Relaxed crystal structures

C2F4 (P21/c), relaxed in rev-vdW-DF2:
{"group": "P2_1/c", "cell": {"a": 4.486, "b": 6.206, "c": 6.328, "beta": 118.24}, "sites": [["C", "4e", 0.1175, 0.0286, 0.1093], ["F", "4e", 0.1001, 0.52, 0.8075], ["F", "4e", 0.3922, 0.1405, 0.1508]]}

(C2F4)5(C2IF3) (P1), relaxed in rev-vdW-DF2:
{"group": "P1", "cell": {"a": 8.018, "b": 8.134, "c": 9.427, "alpha": 82.16, "beta": 70.77, "gamma": 67.1}, "sites": [["I", "1a", 0.8205, 0.129, 0.1923], ["C", "1a", 0.9881, 0.0598, 0.9739], ["C", "1a", 0.0969, 0.8923, 0.9297], ["F", "1a", 0.2016, 0.8476, 0.7888], ["F", "1a", 0.9831, 0.194, 0.8719], ["F", "1a", 0.1119, 0.7514, 0.0207], ["C", "1a", 0.2805, 0.4057, 0.6924], ["C", "1a", 0.3864, 0.2383, 0.6485], ["F", "1a", 0.1843, 0.4516, 0.8344], ["F", "1a", 0.4813, 0.1947, 0.5049], ["F", "1a", 0.2608, 0.5433, 0.5973], ["F", "1a", 0.4094, 0.0988, 0.741], ["C", "1a", 0.5635, 0.7754, 0.3671], ["C", "1a", 0.708, 0.6235, 0.3181], ["F", "1a", 0.4711, 0.8091, 0.5118], ["F", "1a", 0.804, 0.5898, 0.1738], ["F", "1a", 0.498, 0.9075, 0.277], ["F", "1a", 0.7699, 0.4906, 0.4096], ["C", "1a", 0.9575, 0.0723, 0.5594], ["C", "1a", -0.0128, 0.9222, 0.4968], ["F", "1a", 0.7954, 0.161, 0.661], ["F", "1a", 0.1468, 0.8336, 0.3937], ["F", "1a", 0.0854, 0.1482, 0.5258], ["F", "1a", 0.8568, 0.8485, 0.5296], ["C", "1a", 0.31, 0.4244, 0.194], ["C", "1a", 0.3478, 0.2917, 0.1058], ["F", "1a", 0.1635, 0.47, 0.3183], ["F", "1a", 0.4946, 0.2447, -0.0182], ["F", "1a", 0.4148, 0.5245, 0.1667], ["F", "1a", 0.2423, 0.1926, 0.1336], ["C", "1a", 0.6607, 0.7372, 0.874], ["C", "1a", 0.694, 0.6021, 0.7901], ["F", "1a", 0.493, 0.8225, 0.9708], ["F", "1a", 0.8617, 0.5176, 0.693], ["F", "1a", 0.7925, 0.8009, 0.8684], ["F", "1a", 0.5619, 0.54, 0.7944]]}

AuC12F23 (P1), relaxed in rev-vdW-DF2:
{"group": "P1", "cell": {"a": 8.255, "b": 7.841, "c": 9.405, "alpha": 78.03, "beta": 66.62, "gamma": 64.06}, "sites": [["Au", "1a", 0.8282, 0.3629, 0.9191], ["C", "1a", 0.9326, 0.11, 0.0264], ["C", "1a", 0.0642, 0.9455, 0.9608], ["F", "1a", 0.8539, 0.0979, 0.1854], ["F", "1a", 0.1545, 0.9272, 0.8082], ["F", "1a", 0.1209, 0.7792, 0.0369], ["C", "1a", 0.3023, 0.3899, 0.6935], ["C", "1a", 0.4093, 0.2114, 0.6503], ["F", "1a", 0.2323, 0.4419, 0.8387], ["F", "1a", 0.48, 0.1623, 0.5044], ["F", "1a", 0.2548, 0.534, 0.5943], ["F", "1a", 0.4577, 0.0658, 0.7482], ["C", "1a", 0.5915, 0.7565, 0.3564], ["C", "1a", 0.7223, 0.5856, 0.307], ["F", "1a", 0.4591, 0.7849, 0.4975], ["F", "1a", 0.8575, 0.559, 0.1669], ["F", "1a", 0.581, 0.9145, 0.2692], ["F", "1a", 0.7318, 0.4259, 0.392], ["C", "1a", 0.9818, 0.0672, 0.5349], ["C", "1a", 0.0158, 0.9339, 0.4471], ["F", "1a", 0.8158, 0.1428, 0.6497], ["F", "1a", 0.1803, 0.8568, 0.3329], ["F", "1a", 0.1073, 0.1398, 0.5166], ["F", "1a", 0.8875, 0.8643, 0.467], ["C", "1a", 0.2945, 0.4011, 0.2241], ["C", "1a", 0.3274, 0.2695, 0.1351], ["F", "1a", 0.1291, 0.4789, 0.3377], ["F", "1a", 0.4923, 0.1925, 0.0206], ["F", "1a", 0.4237, 0.468, 0.2084], ["F", "1a", 0.1988, 0.2016, 0.152], ["C", "1a", 0.721, 0.6706, 0.866], ["C", "1a", 0.6873, 0.5805, 0.7729], ["F", "1a", 0.579, 0.7613, -0.0097], ["F", "1a", 0.7977, 0.5534, 0.6241], ["F", "1a", 0.8593, 0.7364, 0.8094], ["F", "1a", 0.5121, 0.5895, 0.802]]}

HgC12F23 (P-1), relaxed in rev-vdW-DF2:
{"group": "P-1", "cell": {"a": 11.118, "b": 9.037, "c": 10.452, "alpha": 108.75, "beta": 83.62, "gamma": 84.63}, "sites": [["Hg", "2i", 0.1713, 0.1595, 0.0848], ["C", "2i", 0.0063, 0.0566, 0.0705], ["F", "2i", 0.9964, 0.9724, 0.1605], ["F", "2i", 0.9057, 0.1724, 0.1112], ["C", "2i", 0.3348, 0.2511, 0.1093], ["C", "2i", 0.3509, 0.3817, 0.2076], ["F", "2i", 0.4376, 0.1617, 0.0262], ["F", "2i", 0.4578, 0.4313, 0.2316], ["F", "2i", 0.2587, 0.481, 0.2952], ["C", "2i", 0.01, 0.5597, 0.0531], ["F", "2i", 0.9207, 0.6635, 0.1396], ["F", "2i", 0.1207, 0.5857, 0.0831], ["C", "2i", 0.0124, 0.0637, 0.5475], ["F", "2i", 0.9283, 0.1851, 0.6195], ["F", "2i", 0.1239, 0.0831, 0.5781], ["C", "2i", 0.6699, 0.238, 0.381], ["C", "2i", 0.6379, 0.1093, 0.2942], ["F", "2i", 0.59, 0.3637, 0.4535], ["F", "2i", 0.7173, 0.9822, 0.2224], ["F", "2i", 0.7836, 0.2529, 0.4049], ["F", "2i", 0.5239, 0.0944, 0.2714], ["C", "2i", 0.9946, 0.5496, 0.5637], ["F", "2i", 0.9475, 0.7007, 0.601], ["F", "2i", 0.0284, 0.5081, 0.6666], ["C", "2i", 0.3257, 0.8519, 0.2439], ["C", "2i", 0.3426, 0.7672, 0.1116], ["F", "2i", 0.2673, -0.0013, 0.2944], ["F", "2i", 0.3988, 0.6205, 0.06], ["F", "2i", 0.365, 0.7992, 0.3388], ["F", "2i", 0.303, 0.8219, 0.0176], ["C", "2i", 0.6602, 0.716, 0.4015], ["C", "2i", 0.6727, 0.6233, 0.2715], ["F", "2i", 0.6034, 0.8633, 0.447], ["F", "2i", 0.7294, 0.476, 0.2259], ["F", "2i", 0.7032, 0.6706, 0.4986], ["F", "2i", 0.6306, 0.6693, 0.1746]]}

AuC12F23 (P1), no spin, relaxed in rev-vdW-DF2:
{"group": "P1", "cell": {"a": 8.48, "b": 10.846, "c": 6.438, "alpha": 115.88, "beta": 105.01, "gamma": 93.57}, "sites": [["Au", "1a", 0.0076, 0.2587, 0.2736], ["C", "1a", 0.0181, 0.0541, 0.1296], ["C", "1a", -0.0054, 0.9634, 0.8957], ["F", "1a", 0.042, -0.0045, 0.2838], ["F", "1a", 0.9685, -0.0015, 0.7178], ["F", "1a", 0.9925, 0.8266, 0.81], ["C", "1a", 0.0717, 0.4838, 0.5292], ["C", "1a", 0.9168, 0.4524, 0.3526], ["F", "1a", 0.0801, 0.5041, 0.7516], ["F", "1a", 0.9042, 0.4836, 0.1713], ["F", "1a", 0.2089, 0.5488, 0.5262], ["F", "1a", 0.7752, 0.4487, 0.406], ["C", "1a", 0.384, 0.3815, 0.1306], ["C", "1a", 0.3362, 0.2772, 0.9038], ["F", "1a", 0.4137, 0.362, 0.3258], ["F", "1a", 0.3121, 0.2984, 0.7107], ["F", "1a", 0.4074, 0.5155, 0.1832], ["F", "1a", 0.3122, 0.1434, 0.8487], ["C", "1a", 0.6851, 0.739, 0.1326], ["C", "1a", 0.6414, 0.6389, 0.9025], ["F", "1a", 0.7173, 0.7139, 0.3218], ["F", "1a", 0.61, 0.6647, 0.7138], ["F", "1a", 0.6978, 0.8736, 0.1939], ["F", "1a", 0.6258, 0.5032, 0.8383], ["C", "1a", 0.6913, 0.1982, 0.6226], ["C", "1a", 0.5808, 0.1395, 0.3999], ["F", "1a", 0.6545, 0.2067, 0.8166], ["F", "1a", 0.6171, 0.1324, 0.2069], ["F", "1a", 0.849, 0.2554, 0.6751], ["F", "1a", 0.4241, 0.0819, 0.3489], ["C", "1a", 0.3822, 0.8542, 0.5814], ["C", "1a", 0.2721, 0.7946, 0.3583], ["F", "1a", 0.3453, 0.8641, 0.7757], ["F", "1a", 0.3101, 0.783, 0.1637], ["F", "1a", 0.5403, 0.9091, 0.6314], ["F", "1a", 0.1141, 0.7395, 0.3076]]}

AuC12F23 (P1), no spin, relaxed in rev-vdW-DF2:
{"group": "P1", "cell": {"a": 4.728, "b": 19.198, "c": 6.469, "alpha": 88.58, "beta": 122.32, "gamma": 94.56}, "sites": [["Au", "1a", 0.5312, 0.0891, 0.3113], ["C", "1a", 0.1753, 0.0101, 0.147], ["C", "1a", 1.0831, 0.9773, 0.936], ["F", "1a", -0.0236, 0.9908, 0.2379], ["F", "1a", 0.2418, -0.0113, 0.8185], ["F", "1a", 0.8216, 0.931, 0.8161], ["C", "1a", -0.0456, 0.1607, 0.5696], ["C", "1a", 0.7636, 0.1925, 0.3421], ["F", "1a", -0.0715, 0.1788, 0.757], ["F", "1a", 0.873, 0.1986, 0.1896], ["F", "1a", 0.2555, 0.1388, 0.6454], ["F", "1a", 0.5601, 0.2418, 0.309], ["C", "1a", 0.0548, 0.3606, 0.0923], ["C", "1a", 0.8085, 0.3406, 0.8669], ["F", "1a", 0.0364, 0.3501, 0.2885], ["F", "1a", 0.8285, 0.3518, 0.6715], ["F", "1a", 0.3436, 0.3932, 0.1429], ["F", "1a", 0.5188, 0.3075, 0.8144], ["C", "1a", 0.11, 0.5001, 0.6042], ["C", "1a", 0.8777, 0.5182, 0.3793], ["F", "1a", 0.0946, 0.5116, 0.7994], ["F", "1a", 0.8938, 0.5063, 0.1844], ["F", "1a", 0.38, 0.4685, 0.6556], ["F", "1a", 0.6078, 0.5495, 0.3275], ["C", "1a", 0.172, 0.6754, 0.1174], ["C", "1a", 0.9262, 0.6575, 0.8897], ["F", "1a", 0.1454, 0.6637, 0.31], ["F", "1a", 0.951, 0.6686, 0.6964], ["F", "1a", 0.4669, 0.7062, 0.175], ["F", "1a", 0.6316, 0.6264, 0.8335], ["C", "1a", 0.236, 0.8143, 0.6247], ["C", "1a", 0.9966, 0.8338, 0.404], ["F", "1a", 0.2323, 0.8234, 0.826], ["F", "1a", 1.0031, 0.824, 0.2039], ["F", "1a", 0.5018, 0.7831, 0.6651], ["F", "1a", 0.7285, 0.8641, 0.3613]]}

(CSF4)(C2F4)5 (P1), relaxed in rev-vdW-DF2:
{"group": "P1", "cell": {"a": 7.847, "b": 8.088, "c": 9.371, "alpha": 79.97, "beta": 65.36, "gamma": 64.68}, "sites": [["S", "1a", 0.9247, 0.1287, 0.0417], ["C", "1a", 0.0571, 0.9164, 0.968], ["F", "1a", 0.1454, 0.8783, 0.8192], ["F", "1a", 0.0845, 0.7695, 0.0529], ["F", "1a", 0.9739, 0.2127, 0.8489], ["F", "1a", 0.8814, 0.0339, 0.2305], ["C", "1a", 0.2839, 0.4101, 0.7018], ["C", "1a", 0.3917, 0.2408, 0.6442], ["F", "1a", 0.1881, 0.4485, 0.8547], ["F", "1a", 0.4863, 0.2034, 0.4918], ["F", "1a", 0.2599, 0.5585, 0.6123], ["F", "1a", 0.4173, 0.0927, 0.7338], ["C", "1a", 0.608, 0.7572, 0.3575], ["C", "1a", 0.7219, 0.5847, 0.3084], ["F", "1a", 0.5081, 0.8046, 0.5081], ["F", "1a", 0.8221, 0.5384, 0.1568], ["F", "1a", 0.5809, 0.8977, 0.2605], ["F", "1a", 0.7471, 0.4423, 0.4038], ["C", "1a", 0.9806, 0.07, 0.5426], ["C", "1a", 0.0198, 0.9203, 0.4734], ["F", "1a", 0.8004, 0.1617, 0.6526], ["F", "1a", 0.1982, 0.8294, 0.3613], ["F", "1a", 0.1158, 0.1433, 0.507], ["F", "1a", 0.884, 0.8478, 0.5093], ["C", "1a", 0.3265, 0.397, 0.2097], ["C", "1a", 0.3472, 0.2672, 0.1263], ["F", "1a", 0.1619, 0.4748, 0.3362], ["F", "1a", 0.5111, 0.1909, -0.0015], ["F", "1a", 0.4692, 0.4621, 0.1735], ["F", "1a", 0.206, 0.2009, 0.1632], ["C", "1a", 0.6531, 0.7308, 0.8791], ["C", "1a", 0.6813, 0.604, 0.7887], ["F", "1a", 0.479, 0.81, 1], ["F", "1a", 0.8513, 0.5264, 0.6666], ["F", "1a", 0.7946, 0.7918, 0.8583], ["F", "1a", 0.5365, 0.5458, 0.8124]]}

GeC11F24 (P1), relaxed in rev-vdW-DF2:
{"group": "P1", "cell": {"a": 7.81, "b": 8.506, "c": 9.135, "alpha": 79.35, "beta": 68.77, "gamma": 62.43}, "sites": [["Ge", "1a", 1.0065, 0.1249, 0.0389], ["C", "1a", 0.0351, 0.8926, 0.9518], ["F", "1a", 0.1554, 0.8478, 0.8076], ["F", "1a", 0.0746, 0.7482, 0.0401], ["F", "1a", 0.8933, 0.2872, 0.9063], ["F", "1a", 0.7859, 0.1638, 0.2071], ["C", "1a", 0.2805, 0.4092, 0.6945], ["C", "1a", 0.3689, 0.2458, 0.6406], ["F", "1a", 0.2001, 0.4453, 0.8468], ["F", "1a", 0.4504, 0.2077, 0.4897], ["F", "1a", 0.2628, 0.5525, 0.6024], ["F", "1a", 0.3864, 0.103, 0.7346], ["C", "1a", 0.6142, 0.7474, 0.3507], ["C", "1a", 0.72, 0.577, 0.3129], ["F", "1a", 0.4915, 0.8021, 0.4947], ["F", "1a", 0.8438, 0.5233, 0.1684], ["F", "1a", 0.6209, 0.879, 0.2485], ["F", "1a", 0.7149, 0.4447, 0.4143], ["C", "1a", 0.9546, 0.0704, 0.5547], ["C", "1a", -0.014, 0.9481, 0.4635], ["F", "1a", 0.7864, 0.1398, 0.6754], ["F", "1a", 0.154, 0.8786, 0.3419], ["F", "1a", 0.0878, 0.1342, 0.5352], ["F", "1a", 0.8528, 0.8843, 0.4834], ["C", "1a", 0.3287, 0.4268, 0.2062], ["C", "1a", 0.3698, 0.2808, 0.1408], ["F", "1a", 0.1676, 0.4978, 0.3319], ["F", "1a", 0.5255, 0.2068, 0.0145], ["F", "1a", 0.4413, 0.5159, 0.1549], ["F", "1a", 0.2534, 0.1941, 0.1987], ["C", "1a", 0.6655, 0.7304, 0.8532], ["C", "1a", 0.6868, 0.6095, 0.766], ["F", "1a", 0.5025, 0.8061, 0.9762], ["F", "1a", 0.8496, 0.5364, 0.6431], ["F", "1a", 0.8068, 0.7878, 0.8264], ["F", "1a", 0.5472, 0.551, 0.7932]]}

GeC11F24 (Pc), no spin, relaxed in rev-vdW-DF2:
{"group": "Pc", "cell": {"a": 9.756, "b": 12.6, "c": 8.321, "beta": 101.54}, "sites": [["Ge", "2a", 0.036, 0.8627, 0.1623], ["C", "2a", 0.9492, 0.8714, 0.8957], ["F", "2a", 0.8136, 0.8724, 0.8467], ["F", "2a", 0.0019, 0.8069, 0.8017], ["F", "2a", 0.9646, 0.9892, 0.2144], ["F", "2a", 0.2075, 0.9072, 0.1512], ["C", "2a", 0.706, 0.8822, 0.4031], ["C", "2a", 0.6378, 0.863, 0.2507], ["F", "2a", 0.8334, 0.8447, 0.4631], ["F", "2a", 0.5105, 0.8981, 0.189], ["F", "2a", 0.6541, 0.9403, 0.5098], ["F", "2a", 0.6922, 0.8047, 0.1451], ["C", "2a", 0.3737, 0.8778, 0.7417], ["C", "2a", 0.31, 0.8476, 0.5922], ["F", "2a", 0.5118, 0.8711, 0.7932], ["F", "2a", 0.172, 0.8522, 0.5388], ["F", "2a", 0.3082, 0.9154, 0.8538], ["F", "2a", 0.3775, 0.8086, 0.4813], ["C", "2a", 0.0278, 0.3963, 0.0863], ["C", "2a", 0.9639, 0.3922, 0.9294], ["F", "2a", 0.1654, 0.3883, 0.1365], ["F", "2a", 0.8261, 0.3991, 0.8794], ["F", "2a", 0.9598, 0.4083, 0.2083], ["F", "2a", 0.0316, 0.3806, 0.8073], ["C", "2a", 0.686, 0.3899, 0.4099], ["C", "2a", 0.619, 0.3636, 0.2597], ["F", "2a", 0.8184, 0.3636, 0.4705], ["F", "2a", 0.4869, 0.3901, 0.2], ["F", "2a", 0.6281, 0.4456, 0.5142], ["F", "2a", 0.677, 0.3085, 0.1549], ["C", "2a", 0.3826, 0.3829, 0.7423], ["C", "2a", 0.3158, 0.3538, 0.5934], ["F", "2a", 0.5171, 0.3622, 0.7994], ["F", "2a", 0.1811, 0.3737, 0.5348], ["F", "2a", 0.3229, 0.4356, 0.8481], ["F", "2a", 0.377, 0.3019, 0.4881]]}

GeC11F24 (Pc), no spin, relaxed in rev-vdW-DF2:
{"group": "Pc", "cell": {"a": 8.337, "b": 18.886, "c": 6.44, "beta": 101.48}, "sites": [["Ge", "2a", 0.9791, 0.1133, 0.0896], ["C", "2a", 0.0296, 0.0503, 0.8316], ["F", "2a", 0.0353, 0.0928, 0.6614], ["F", "2a", 0.1754, 0.0151, -0.1242], ["F", "2a", 0.7709, 0.124, 0.96], ["F", "2a", 0.9132, 0.0022, 0.253], ["C", "2a", 0.4228, 0.1073, 0.542], ["C", "2a", 0.5093, 0.08, 0.4087], ["F", "2a", 0.4462, 0.0917, 0.746], ["F", "2a", 0.48, 0.0955, 0.2029], ["F", "2a", 0.3012, 0.1532, 0.4802], ["F", "2a", 0.6309, 0.0345, 0.4654], ["C", "2a", 0.9382, 0.4305, 0.0541], ["C", "2a", 0.055, 0.4134, 0.9492], ["F", "2a", 0.9516, 0.4206, 0.2611], ["F", "2a", 0.0408, 0.4239, 0.7422], ["F", "2a", 0.797, 0.4597, 0.9625], ["F", "2a", 0.1967, 0.3843, 0.0394], ["C", "2a", 0.4443, 0.4279, 0.5551], ["C", "2a", 0.5602, 0.4096, 0.4501], ["F", "2a", 0.4539, 0.4147, 0.7599], ["F", "2a", 0.5507, 0.4229, 0.2455], ["F", "2a", 0.3075, 0.4612, 0.466], ["F", "2a", 0.6968, 0.3762, 0.5394], ["C", "2a", 0.9459, 0.7516, 0.0607], ["C", "2a", 0.0607, 0.7247, 0.9667], ["F", "2a", 0.9557, 0.7496, 0.2696], ["F", "2a", 0.0512, 0.7262, 0.7583], ["F", "2a", 0.8109, 0.7828, 0.9571], ["F", "2a", 0.1964, 0.6943, 0.0708], ["C", "2a", 0.4435, 0.7504, 0.5506], ["C", "2a", 0.5614, 0.7353, 0.4457], ["F", "2a", 0.4542, 0.7362, 0.7551], ["F", "2a", 0.5512, 0.749, 0.2415], ["F", "2a", 0.3033, 0.7815, 0.4622], ["F", "2a", 0.7011, 0.7042, 0.5354]]}

GeC11F24 (P1), no spin, relaxed in rev-vdW-DF2:
{"group": "P1", "cell": {"a": 4.549, "b": 8.612, "c": 13.434, "alpha": 100.5, "beta": 97.52, "gamma": 101.35}, "sites": [["Ge", "1a", 0.0596, 0.0183, 0.0887], ["C", "1a", 0.9411, -0.0024, 0.9258], ["F", "1a", 0.0907, 0.1126, 0.887], ["F", "1a", 0.6531, 0.9693, 0.8846], ["F", "1a", 0.4609, 0.0203, 0.0918], ["F", "1a", 0.9324, 0.8136, 0.0971], ["C", "1a", 0.3962, 0.6587, 0.3916], ["C", "1a", 0.287, 0.6905, 0.3024], ["F", "1a", 0.2296, 0.5659, 0.4422], ["F", "1a", 0.454, 0.7839, 0.2528], ["F", "1a", 0.6823, 0.7176, 0.4398], ["F", "1a", 1.0017, 0.6311, 0.2551], ["C", "1a", 0.7191, 0.3165, 0.7107], ["C", "1a", 0.6087, 0.3545, 0.6238], ["F", "1a", 0.554, 0.2162, 0.7574], ["F", "1a", 0.7733, 0.4547, 0.5772], ["F", "1a", 0.0038, 0.3747, 0.7595], ["F", "1a", 0.3236, 0.2959, 0.5752], ["C", "1a", 0.8438, 0.1236, 0.3729], ["C", "1a", 0.7809, 0.2438, 0.3303], ["F", "1a", 0.7053, 0.0728, 0.4461], ["F", "1a", 0.923, 0.2967, 0.2587], ["F", "1a", 0.052, 0.0424, 0.3466], ["F", "1a", 0.5703, 0.3235, 0.3557], ["C", "1a", 0.1949, 0.7778, 0.6894], ["C", "1a", 0.1302, 0.8883, 0.6377], ["F", "1a", 0.0555, 0.7408, 0.7658], ["F", "1a", 0.2679, 0.9266, 0.5615], ["F", "1a", 0.4034, 0.6935, 0.6701], ["F", "1a", 0.9219, 0.9726, 0.6584], ["C", "1a", 0.5637, 0.4396, 0.0229], ["C", "1a", 0.4939, 0.5441, 0.9671], ["F", "1a", 0.4399, 0.4137, 0.1044], ["F", "1a", 0.6226, 0.5707, 0.8864], ["F", "1a", 0.7673, 0.3512, 0.0031], ["F", "1a", 0.2938, 0.6329, 0.9863]]}

HgC8F15 (P-1), relaxed in rev-vdW-DF2:
{"group": "P-1", "cell": {"a": 8.011, "b": 8.101, "c": 11.667, "alpha": 98.69, "beta": 86.01, "gamma": 63.19}, "sites": [["Hg", "2i", 0.8053, 0.3166, 0.9412], ["C", "2i", 0.976, 0.1009, 0.029], ["F", "2i", 0.1463, 0.1054, 0.0349], ["F", "2i", 0.8927, 0.1343, 0.1437], ["C", "2i", 0.6636, 0.5291, 0.8503], ["C", "2i", 0.5756, 0.715, 0.8947], ["F", "2i", 0.6844, 0.4755, 0.7311], ["F", "2i", 0.5051, 0.8505, 0.8337], ["F", "2i", 0.5481, 0.7869, 1.0094], ["C", "2i", 0.8181, 0.964, 0.639], ["C", "2i", 0.9179, 0.777, 0.6062], ["F", "2i", 0.7301, 0.0517, 0.7481], ["F", "2i", 1.0038, 0.6896, 0.497], ["F", "2i", 0.795, 0.0816, 0.5666], ["F", "2i", 0.9412, 0.6601, 0.679], ["C", "2i", 0.2474, 0.3308, 0.7688], ["C", "2i", 0.2547, 0.179, 0.7014], ["F", "2i", 0.1074, 0.4403, 0.8577], ["F", "2i", 0.3936, 0.0677, 0.6139], ["F", "2i", 0.3762, 0.3892, 0.7559], ["F", "2i", 0.1219, 0.125, 0.7151], ["C", "2i", 0.4896, 0.5807, 0.5313], ["F", "2i", 0.3453, 0.6909, 0.6166], ["F", "2i", 0.612, 0.647, 0.5151]]}

HgC12F23 (P-1), relaxed in rev-vdW-DF2:
{"group": "P-1", "cell": {"a": 11.24, "b": 9.102, "c": 10.218, "alpha": 107.76, "beta": 83.41, "gamma": 83.83}, "sites": [["Hg", "2i", 0.995, 0.9973, 0.2484], ["C", "2i", 0.9879, 0.0501, 0.0648], ["F", "2i", 0.9484, 0.2036, 0.0799], ["C", "2i", 0.0087, 0.064, 0.5653], ["F", "2i", 0.1197, 0.1104, 0.536], ["F", "2i", 0.9214, 0.1915, 0.5837], ["C", "2i", 0.0069, 0.561, 0.0528], ["F", "2i", 0.9147, 0.6668, 0.1314], ["F", "2i", 0.1135, 0.5904, 0.0899], ["C", "2i", 0.3489, 0.3948, 0.2101], ["C", "2i", 0.3258, 0.2682, 0.1156], ["F", "2i", 0.2642, 0.5121, 0.287], ["F", "2i", 0.4119, 0.1516, 0.0395], ["F", "2i", 0.4601, 0.4167, 0.2359], ["F", "2i", 0.2157, 0.2452, 0.0878], ["C", "2i", 0.6634, 0.2431, 0.3791], ["C", "2i", 0.6359, 0.1136, 0.2926], ["F", "2i", 0.581, 0.3603, 0.4605], ["F", "2i", 0.7188, 0.9952, 0.2125], ["F", "2i", 0.7765, 0.2681, 0.3924], ["F", "2i", 0.5233, 0.0895, 0.2776], ["C", "2i", 0.9932, 0.5367, 0.5682], ["F", "2i", 0.9227, 0.6733, 0.6305], ["F", "2i", 0.0481, 0.482, 0.6555], ["C", "2i", 0.3298, 0.8729, 0.2288], ["C", "2i", 0.3426, 0.7806, 0.0973], ["F", "2i", 0.2812, 0.0226, 0.2698], ["F", "2i", 0.3917, 0.6313, 0.0549], ["F", "2i", 0.3645, 0.8258, 0.3311], ["F", "2i", 0.3083, 0.8294, -0.0043], ["C", "2i", 0.6584, 0.7167, 0.3976], ["C", "2i", 0.6696, 0.627, 0.2655], ["F", "2i", 0.6074, 0.8654, 0.4428], ["F", "2i", 0.7208, 0.4784, 0.219], ["F", "2i", 0.6957, 0.6664, 0.4971], ["F", "2i", 0.6311, 0.6781, 0.1666]]}

HgC12F23 (P-1), relaxed in rev-vdW-DF2:
{"group": "P-1", "cell": {"a": 12.002, "b": 9.186, "c": 10.403, "alpha": 106.55, "beta": 80.07, "gamma": 81.2}, "sites": [["Hg", "2i", 1.0411, 0.0331, 0.1496], ["C", "2i", -0.0014, 0.076, 0.5463], ["C", "2i", 0.0894, 0.1304, 0.5857], ["F", "2i", 0.893, 0.1726, 0.5992], ["F", "2i", 0.1981, 1.0528, 0.5452], ["F", "2i", 0.0781, 0.2722, 0.6717], ["C", "2i", 0.0128, 0.569, 0.0253], ["F", "2i", 0.9429, 0.7024, 0.0402], ["F", "2i", 0.1101, 0.5867, 0.0665], ["C", "2i", 0.3592, 0.4064, 0.2203], ["C", "2i", 0.3389, 0.2847, 0.1289], ["F", "2i", 0.2769, 0.5293, 0.2976], ["F", "2i", 0.421, 0.1618, 0.0509], ["F", "2i", 0.4638, 0.4177, 0.2425], ["F", "2i", 0.2346, 0.2744, 0.1059], ["C", "2i", 0.668, 0.2247, 0.3683], ["C", "2i", 0.6475, 0.0997, 0.2809], ["F", "2i", 0.5848, 0.3439, 0.4508], ["F", "2i", 0.7307, 0.9801, 0.1991], ["F", "2i", 0.7734, 0.2427, 0.3822], ["F", "2i", 0.5421, 0.0823, 0.2663], ["C", "2i", 0.9817, 0.5557, 0.5608], ["F", "2i", 0.8818, 0.6582, 0.5961], ["F", "2i", 0.0412, 0.5757, 0.6585], ["C", "2i", 0.3456, 0.8748, 0.2237], ["C", "2i", 0.353, 0.7843, 0.096], ["F", "2i", 0.3062, 0.0278, 0.2667], ["F", "2i", 0.3933, 0.6314, 0.053], ["F", "2i", 0.3768, 0.8207, 0.3206], ["F", "2i", 0.3226, 0.8377, -0.0017], ["C", "2i", 0.6418, 0.7049, 0.3882], ["C", "2i", 0.6655, 0.6171, 0.2566], ["F", "2i", 0.5813, 0.8504, 0.4347], ["F", "2i", 0.7266, 0.4715, 0.2102], ["F", "2i", 0.6771, 0.6558, 0.4857], ["F", "2i", 0.6306, 0.6662, 0.1588]]}
